Relaxed surfaces of ThGeTe (I4/mmm)

Miller indices refer to the conventional cell with roughly a = 4.2 Å, c = 18.4 Å. A slab's termination, or an adsorbate's site, needn't be the most stable one. Unless it was free, the lattice is the bulk crystal's, which may come from another functional.

A (001) slab (4 Ge, 4 Te and 4 Th atoms), relaxed in r2SCAN:
12
Lattice="4.2347 0 0 0 4.2347 0 0 0 31.7278" pbc="T T F"
Te 0 0 7.684
Th 2.117 2.117 9.005
Ge 2.117 0 11.257
Ge 0 2.117 11.257
Th 2.117 2.117 13.513
Te 0 0 14.736
Te 2.117 2.117 16.991
Th 0 0 18.214
Ge 2.117 0 20.471
Ge 0 2.117 20.471
Th 0 0 22.723
Te 2.117 2.117 24.044

A (112) slab (10 Ge, 10 Te and 10 Th atoms), relaxed in r2SCAN:
30
Lattice="5.9887 0 0 0 9.66 0 0 0 28.4621" pbc="T T F"
Te 2.994 3.165 7.887
Th 0 2.08 8.123
Te 0 5.403 8.715
Ge 1.62 9.202 8.729
Ge 4.369 9.202 8.729
Th 2.994 6.525 9.177
Th 2.994 1.382 10.762
Te 0 2.446 11.132
Ge 1.654 8.32 11.269
Ge 4.335 8.32 11.269
Te 2.994 4.59 11.7
Th 0 5.766 12.044
Th 0 0.218 13.519
Te 2.994 1.415 13.947
Ge 1.497 7.34 14.231
Ge 4.492 7.34 14.231
Te 0 3.604 14.515
Th 2.994 4.801 14.944
Th 2.994 8.914 16.418
Te 0 0.429 16.762
Ge 1.341 6.359 17.193
Ge 4.648 6.359 17.193
Te 2.994 2.573 17.33
Th 0 3.637 17.7
Th 0 8.154 19.285
Ge 1.374 5.477 19.733
Ge 4.614 5.477 19.733
Te 2.994 9.276 19.747
Th 2.994 2.939 20.339
Te 0 1.854 20.576

A (101) slab (16 Ge, 16 Te and 16 Th atoms), relaxed in r2SCAN:
48
Lattice="8.4693 0 0 -2.1173 9.4251 0 0 0 32.1257" pbc="T T F"
Ge -0.012 0.206 7.957
Te 6.241 3.852 8.369
Te 2.185 4.125 8.489
Th 6.337 6.983 9.381
Th 2.118 7.237 9.655
Ge -0.199 9.345 9.702
Ge 4.425 9.345 9.731
Th -0.004 2.389 10.102
Th 4.228 2.279 10.257
Te 4.251 5.514 11.239
Te -0.028 5.578 11.224
Ge 6.349 9.011 11.637
Ge 2.119 8.926 12.134
Te 2.078 2.827 12.595
Te 6.378 2.879 12.612
Th 2.107 6.153 13.515
Th 6.354 6.407 13.554
Ge 0.206 8.479 13.995
Ge 4.022 8.48 13.982
Th -0.002 1.114 14.421
Th 4.23 1.383 14.488
Te -0.005 4.584 15.299
Te 4.238 4.665 15.316
Ge 2.11 8.059 15.862
Ge 6.359 7.937 16.264
Te 6.349 1.906 16.81
Te 2.122 1.988 16.826
Th 6.357 5.189 17.638
Th 2.119 5.458 17.705
Ge -0.206 7.517 18.131
Ge 4.448 7.516 18.143
Th 4.233 0.164 18.572
Th 0.011 0.418 18.611
Te 0.039 3.744 19.531
Te 4.208 3.692 19.514
Ge 6.35 7.071 19.992
Ge 2.121 6.986 20.489
Te 2.145 0.993 20.902
Te 6.335 1.057 20.887
Th 6.358 4.292 21.869
Th 2.121 4.182 22.024
Ge 0.199 6.651 22.424
Ge 4.045 6.651 22.395
Th 6.352 8.759 22.471
Th 2.132 9.013 22.745
Te -0.068 2.446 23.636
Te 4.345 2.719 23.757
Ge 2.13 6.365 24.168

A (213) slab (24 Ge, 24 Te and 24 Th atoms), relaxed in r2SCAN:
72
Lattice="9.66 0 0 1.8564 18.8468 0 0 0 26.4754" pbc="T T F"
Te 7.279 18.284 7.737
Te 6.322 8.895 7.829
Ge 9.41 0.659 8.049
Th 8.42 15.556 8.748
Th 7.475 6.116 8.759
Ge 10.178 7.602 9.032
Th 4.224 18.463 9.009
Th 3.184 9.043 9.096
Ge 11.102 17.063 9.084
Te 4.227 6.166 9.437
Te 7.439 12.617 9.426
Te 5.203 15.546 9.413
Te 6.406 3.278 9.516
Ge 1.467 14.389 9.697
Ge 0.533 5.08 9.766
Th 7.361 0.306 10.248
Th 8.332 9.703 10.297
Ge 0.491 1.642 10.373
Ge 1.461 11.149 10.605
Th 2.979 3.526 10.82
Th 3.992 12.964 10.758
Ge 1.325 8.48 11.338
Te 5.158 9.98 11.339
Ge 2.284 17.959 11.333
Te 4.194 0.58 11.369
Te 7.25 6.937 11.659
Te 8.167 16.369 11.654
Th 8.449 3.884 12.039
Th 9.316 13.335 12.039
Ge 1.313 5.56 12.237
Ge 2.237 14.905 12.172
Th 3.926 7.188 12.552
Th 4.827 16.619 12.561
Te 5.157 4.252 13.1
Ge 2.271 12.033 13.074
Te 6.045 13.667 13.089
Te 7.327 1.191 13.386
Ge 1.442 2.826 13.401
Te 8.216 10.606 13.376
Th 9.447 7.67 13.923
Th 10.402 17.086 13.914
Ge 2.4 9.298 14.238
Ge 3.332 18.8 14.303
Th 4.056 1.523 14.436
Th 4.924 10.974 14.436
Te 6.123 7.921 14.816
Te 7.062 17.336 14.821
Te 8.215 4.878 15.137
Ge 2.388 6.378 15.138
Te 9.179 14.278 15.106
Ge 3.285 15.746 15.143
Th 9.38 1.894 15.718
Th 10.394 11.332 15.655
Ge 2.252 3.709 15.87
Ge 3.222 13.216 16.102
Th 5.041 5.155 16.179
Th 6.011 14.552 16.227
Ge 3.179 9.778 16.71
Ge 2.246 0.469 16.779
Te 5.934 2.241 17.049
Te 9.145 8.692 17.039
Te 6.967 11.58 16.959
Te 10.026 18.158 17.062
Th 10.189 5.815 17.38
Ge 3.195 7.256 17.443
Ge 4.127 16.642 17.392
Th 11.005 15.242 17.466
Th 5.898 8.742 17.716
Th 6.809 18.149 17.727
Ge 3.963 14.199 18.426
Te 7.051 5.963 18.647
Te 7.95 15.421 18.739

A (110) slab (10 Ge, 10 Te and 10 Th atoms), relaxed in r2SCAN:
30
Lattice="5.9887 0 0 -2.9944 9.1842 0 0 0 30.5918" pbc="T T F"
Ge 0.109 0 8.26
Te 3.095 3.277 9.043
Te 0.101 5.907 9.043
Th 0.101 2.605 9.456
Th 3.095 6.579 9.456
Ge 1.374 0 10.606
Ge 4.809 0 10.595
Th 3.096 2.1 12.233
Th 0.102 7.084 12.233
Te 0.102 3.568 12.357
Te 3.096 5.616 12.357
Ge 1.44 0 13.908
Ge 4.749 0 13.91
Th 0.102 2.36 15.296
Te 3.096 3.384 15.296
Te 0.101 5.8 15.296
Th 3.096 6.824 15.296
Ge 1.44 0 16.684
Ge 4.749 0 16.681
Te 0.102 3.568 18.235
Te 3.096 5.616 18.235
Th 3.096 2.1 18.359
Th 0.102 7.084 18.359
Ge 1.374 0 19.985
Ge 4.809 0 19.997
Th 0.101 2.605 21.136
Th 3.095 6.579 21.136
Te 3.095 3.277 21.549
Te 0.101 5.907 21.549
Ge 0.109 0 22.332

A (325) slab (20 Ge, 20 Te and 20 Th atoms), relaxed in r2SCAN with the first 19 atoms held:
60
Lattice="9.66 0 0 0.9282 15.2401 0 0 0 26.9361" pbc="T T F"
Ge 7.34 3.083 11.79
Th 4.74 1.476 12.225
Ge 7.34 6.025 12.349
Te 1.435 7.561 12.285
Te 3.584 4.488 12.414
Th 9.939 10.573 12.474
Ge 7.34 8.966 12.909
Th 4.74 7.36 13.344
Te 1.435 13.444 13.404
Te 3.584 10.372 13.533
Ge 7.34 11.908 13.468
Th 9.011 1.216 13.593
Ge 7.34 14.85 14.027
Te 0.507 4.087 14.522
Th 4.74 13.243 14.462
Ge 6.411 2.551 14.587
Te 2.656 1.015 14.651
Th 9.011 7.1 14.711
Ge 6.411 5.493 15.146
Te 3.275 14.543 7.619
Ge 8.93 13.338 8.103
Th 1.194 2.124 8.314
Te 2.054 5.171 8.613
Ge 8.192 0.649 8.8
Te 4.426 2.25 8.944
Th 6.323 14.529 8.913
Ge 8.153 3.323 9.239
Th 1.124 8.081 9.355
Ge 8.192 6.638 9.906
Te 2.309 10.927 9.856
Th 5.669 4.954 10.047
Te 4.438 7.923 10.054
Th 1.34 13.941 10.212
Ge 8.152 9.219 10.366
Ge 8.188 12.63 10.548
Th 5.663 10.747 11.125
Ge 7.345 0.044 11.162
Te 1.507 1.616 11.277
Te 4.505 13.778 11.33
Th 0.306 4.648 11.397
Th 3.791 3.926 15.549
Te 10.201 10.035 15.635
Te 2.589 6.974 15.66
Ge 6.39 8.528 15.754
Th 9.031 13.087 15.78
Ge 6.52 11.215 16.205
Ge 6.519 14.593 16.569
Th 3.741 9.858 16.682
Te 9.324 0.646 16.898
Th 8.076 3.629 16.894
Ge 5.581 1.914 17.038
Te 2.801 12.848 17.15
Th 2.982 0.511 17.575
Ge 5.583 5.315 17.678
Th 8.24 9.307 17.941
Te 9.316 6.396 17.974
Ge 5.584 7.897 18.156
Te 2.003 3.433 18.323
Th 2.922 6.459 18.619
Te 1.739 9.319 19.23

A (314) slab (16 Ge, 16 Te and 16 Th atoms), relaxed in r2SCAN:
48
Lattice="9.66 0 0 1.8564 13.2619 0 0 0 26.5374" pbc="T T F"
Te 4.323 11.585 7.731
Ge 8.925 6.365 8.93
Te 3.364 7.652 8.881
Th 1.314 0.955 8.991
Th 7.439 11.254 8.978
Ge 10.128 12.699 8.981
Te 4.54 0.831 9.668
Th 2.29 10.411 10.018
Ge 8.214 1.815 10.104
Ge 9.055 8.764 10.059
Te 2.339 3.676 10.164
Th 6.36 7.29 10.151
Th 1.333 6.568 11.137
Te 5.429 10.132 11.112
Ge 8.266 5.185 11.196
Ge 9.315 11.734 11.24
Th 5.796 3.234 11.436
Te 3.338 13.011 11.755
Te 4.517 6.044 12.385
Ge 8.295 7.649 12.429
Ge 7.461 0.931 12.456
Th 9.941 2.724 12.531
Th 6.633 12.682 12.627
Te 2.356 9.096 12.943
Te 3.592 2.241 13.594
Th 10.831 11.917 13.91
Th 5.666 8.613 14.006
Ge 7.312 3.688 14.108
Ge 8.147 10.406 14.082
Te 1.43 5.293 14.153
Te 4.466 11.588 14.783
Th 9.811 8.103 15.101
Ge 7.342 6.152 15.341
Ge 8.148 12.865 15.297
Te 0.519 1.205 15.425
Th 4.614 4.769 15.4
Th 9.247 4.047 16.386
Te 3.608 7.661 16.374
Ge 7.393 9.522 16.433
Th 3.657 0.926 16.519
Ge 6.552 2.573 16.478
Te 11.068 10.507 16.87
Th 4.633 10.382 17.546
Th 8.168 0.083 17.559
Ge 6.682 4.972 17.607
Ge 7.336 11.9 17.556
Te 2.583 3.685 17.657
Te 3.481 13.014 18.807
